Relaxed point defects in Zn3P2 (P42/nmc)

Each is one defect in a periodic cell, named by the atoms that it adds and removes. Nearby atoms may have rearranged, and its site needn't be the most stable one. Unless it was free, the lattice is the bulk crystal's, which may come from another functional.

Zn in place of one P atom (P31Zn49, charge -2, atomic moments summing to 0.6 μB), relaxed in r2SCAN:
80
Lattice="-8.0324 -8.0324 0 8.0324 -8.0324 0 0 -8.0324 11.3343" pbc="T T T"
P -2.077 -13.951 0.011
P -1.898 -5.912 0.033
Zn -0.005 -14.695 0.933
Zn -3.979 -6.299 1.113
Zn -3.99 -9.733 1.214
Zn 0.066 -6.419 1.166
Zn 0.001 -1.867 1.234
Zn 0.088 -9.916 1.272
Zn 4.023 -9.781 1.306
Zn 3.971 -6.206 1.284
Zn 1.984 -4.024 1.596
Zn -2.028 -12.08 1.745
Zn 1.955 -12.471 1.754
Zn -2.097 -4.205 1.822
P -0.016 -16.14 2.821
P -4.078 -12.001 2.843
P 0.025 -8.073 2.815
P -4.007 -7.995 2.793
P 3.995 -7.965 2.841
P -0.008 -4.031 2.81
P -0.018 -11.957 2.869
P 3.924 -11.891 2.899
Zn 2.013 -16.023 3.94
Zn -1.997 -8.059 3.944
Zn -2.021 -16.102 3.959
Zn 2.001 -8.07 4.034
Zn -0.006 -13.844 4.271
Zn 0.031 -5.831 4.34
Zn 0.009 -18.35 4.363
Zn -4.05 -13.733 4.433
Zn -4.077 -10.211 4.374
Zn 4.003 -13.601 4.497
Zn -0.035 -10.317 4.475
Zn 3.975 -10.213 4.504
P -1.984 -14.101 5.594
P 1.977 -14.115 5.635
P 6.063 -10.062 5.637
P -1.994 -6.077 5.617
P 1.969 -18.056 5.689
P -2.073 -10.024 5.662
P 1.998 -6.086 5.697
P 1.963 -9.982 5.752
Zn -2.258 -16.087 6.881
Zn -2.354 -12.072 6.859
Zn 2.24 -12.058 6.906
Zn 5.767 -12.064 6.89
Zn -5.731 -12.041 6.931
Zn 2.253 -16.064 6.984
Zn -2.295 -8.039 6.955
Zn 2.246 -8.018 7.116
Zn -0.078 -13.949 7.245
Zn -0.065 -17.882 7.308
Zn -0.102 -9.9 7.29
Zn -0.021 -5.901 7.267
P -0.002 -19.935 8.407
P -0.002 -11.927 8.395
P -0.076 -7.908 8.444
P -3.888 -16.193 8.496
P -0.032 -15.896 8.509
P -3.989 -12.238 8.521
P 4.019 -12.194 8.462
P 4.01 -16.174 8.55
Zn -3.993 -18.204 9.626
Zn 4.007 -18.229 9.654
Zn 4.068 -14.156 9.726
Zn -4.232 -14.268 9.755
Zn -1.707 -20.025 10.037
Zn 1.765 -16.003 10.021
Zn -1.737 -12.011 10.019
Zn 1.744 -12.041 9.967
Zn 1.673 -19.894 10.094
Zn -1.812 -15.995 10.096
Zn 6.305 -16.035 10.145
Zn -6.587 -16.04 10.294
Zn 1.988 -22.018 11.281
P 6.013 -18.05 11.323
P -1.979 -18.05 11.328
P 2.069 -17.928 11.298
P 2.023 -13.982 11.292
P 2.05 -10.092 11.28
